Relaxed structures from a DFT study of Au (Fm-3m); in shear on (110) along [001]

They can include metastable forms, forms that only their symmetry keeps from distorting, and reference structures, such as a clean host or a free molecule. Many lattices were held, and may come from another functional.

The crystal (Au), relaxed in r2SCAN with its shear strain held at 1.4% and its other strains free:
{"group": "C2/m", "cell": {"a": 5.019, "b": 2.917, "c": 2.917, "beta": 124.73}, "sites": [["Au", "2a", 0, 0, 0]]}

The crystal (Au), relaxed in r2SCAN with its shear strain held at 3.5% and its other strains free:
{"group": "C2/m", "cell": {"a": 4.971, "b": 2.92, "c": 2.914, "beta": 123.86}, "sites": [["Au", "2a", 0, 0, 0]]}

The crystal (Au), relaxed in r2SCAN with its shear strain held at 7% and its other strains free:
{"group": "C2/m", "cell": {"a": 4.919, "b": 2.914, "c": 2.896, "beta": 121.92}, "sites": [["Au", "2a", 0, 0, 0]]}

The crystal (Au), relaxed in r2SCAN with its shear strain held at 10.5% and its other strains free:
{"group": "C2/m", "cell": {"a": 4.881, "b": 2.904, "c": 2.876, "beta": 119.75}, "sites": [["Au", "2a", 0, 0, 0]]}

The crystal (Au), relaxed in r2SCAN with its shear strain held at 17.5% and its other strains free:
{"group": "C2/m", "cell": {"a": 4.833, "b": 2.881, "c": 2.84, "beta": 114.97}, "sites": [["Au", "2a", 0, 0, 0]]}

The crystal (Au), relaxed in r2SCAN with its shear strain held at 12.25% and its other strains free:
{"group": "C2/m", "cell": {"a": 4.865, "b": 2.898, "c": 2.867, "beta": 118.62}, "sites": [["Au", "2a", 0, 0, 0]]}

The crystal (Au), relaxed in r2SCAN with its shear strain held at 15.75% and its other strains free:
{"group": "C2/m", "cell": {"a": 4.841, "b": 2.886, "c": 2.85, "beta": 116.24}, "sites": [["Au", "2a", 0, 0, 0]]}

The crystal (Au), relaxed in r2SCAN with its shear strain held at 14% and its other strains free:
{"group": "C2/m", "cell": {"a": 4.851, "b": 2.893, "c": 2.859, "beta": 117.47}, "sites": [["Au", "2a", 0, 0, 0]]}

The crystal (Au), relaxed in PBEsol with its shear strain held at 1.4% and its other strains free:
{"group": "C2/m", "cell": {"a": 4.969, "b": 2.888, "c": 2.888, "beta": 124.73}, "sites": [["Au", "2a", 0, 0, 0]]}

The crystal (Au), relaxed in PBEsol with its shear strain held at 3.5% and its other strains free:
{"group": "C2/m", "cell": {"a": 4.924, "b": 2.889, "c": 2.884, "beta": 123.83}, "sites": [["Au", "2a", 0, 0, 0]]}

The crystal (Au), relaxed in PBEsol with its shear strain held at 7% and its other strains free:
{"group": "C2/m", "cell": {"a": 4.868, "b": 2.883, "c": 2.87, "beta": 121.98}, "sites": [["Au", "2a", 0, 0, 0]]}

The crystal (Au), relaxed in PBEsol with its shear strain held at 10.5% and its other strains free:
{"group": "C2/m", "cell": {"a": 4.824, "b": 2.877, "c": 2.854, "beta": 119.93}, "sites": [["Au", "2a", 0, 0, 0]]}

The crystal (Au), relaxed in PBEsol with its shear strain held at 14% and its other strains free:
{"group": "C2/m", "cell": {"a": 4.789, "b": 2.869, "c": 2.838, "beta": 117.73}, "sites": [["Au", "2a", 0, 0, 0]]}

The crystal (Au), relaxed in PBEsol with its shear strain held at 21% and its other strains free:
{"group": "C2/m", "cell": {"a": 4.754, "b": 2.847, "c": 2.806, "beta": 112.71}, "sites": [["Au", "2a", 0, 0, 0]]}

The crystal (Au), relaxed in PBEsol with its shear strain held at 24.5% and its other strains free:
{"group": "C2/m", "cell": {"a": 4.748, "b": 2.833, "c": 2.796, "beta": 110.07}, "sites": [["Au", "2a", 0, 0, 0]]}

The crystal (Au), relaxed in PBEsol with its shear strain held at 17.5% and its other strains free:
{"group": "C2/m", "cell": {"a": 4.766, "b": 2.86, "c": 2.821, "beta": 115.3}, "sites": [["Au", "2a", 0, 0, 0]]}

The crystal (Au), relaxed in RPBE with its shear strain held at 1.4% and its other strains free:
{"group": "C2/m", "cell": {"a": 5.11, "b": 2.97, "c": 2.97, "beta": 124.73}, "sites": [["Au", "2a", 0, 0, 0]]}

The crystal (Au), relaxed in RPBE with its shear strain held at 3.5% and its other strains free:
{"group": "C2/m", "cell": {"a": 5.063, "b": 2.972, "c": 2.967, "beta": 123.84}, "sites": [["Au", "2a", 0, 0, 0]]}

The crystal (Au), relaxed in RPBE with its shear strain held at 7% and its other strains free:
{"group": "C2/m", "cell": {"a": 5.006, "b": 2.968, "c": 2.952, "beta": 121.99}, "sites": [["Au", "2a", 0, 0, 0]]}

The crystal (Au), relaxed in RPBE with its shear strain held at 10.5% and its other strains free:
{"group": "C2/m", "cell": {"a": 4.963, "b": 2.961, "c": 2.933, "beta": 119.89}, "sites": [["Au", "2a", 0, 0, 0]]}

The crystal (Au), relaxed in RPBE with its shear strain held at 14% and its other strains free:
{"group": "C2/m", "cell": {"a": 4.931, "b": 2.951, "c": 2.918, "beta": 117.66}, "sites": [["Au", "2a", 0, 0, 0]]}

The crystal (Au), relaxed in RPBE with its shear strain held at 17.5% and its other strains free:
{"group": "C2/m", "cell": {"a": 4.909, "b": 2.939, "c": 2.902, "beta": 115.24}, "sites": [["Au", "2a", 0, 0, 0]]}

The crystal (Au), relaxed in RPBE with its shear strain held at 21% and its other strains free:
{"group": "C2/m", "cell": {"a": 4.899, "b": 2.926, "c": 2.887, "beta": 112.66}, "sites": [["Au", "2a", 0, 0, 0]]}

The crystal (Au), relaxed in RPBE with its shear strain held at 12.25% and its other strains free:
{"group": "C2/m", "cell": {"a": 4.946, "b": 2.956, "c": 2.925, "beta": 118.79}, "sites": [["Au", "2a", 0, 0, 0]]}

The crystal (Au), relaxed in RPBE with its shear strain held at 15.66% and its other strains free:
{"group": "C2/m", "cell": {"a": 4.918, "b": 2.946, "c": 2.91, "beta": 116.54}, "sites": [["Au", "2a", 0, 0, 0]]}
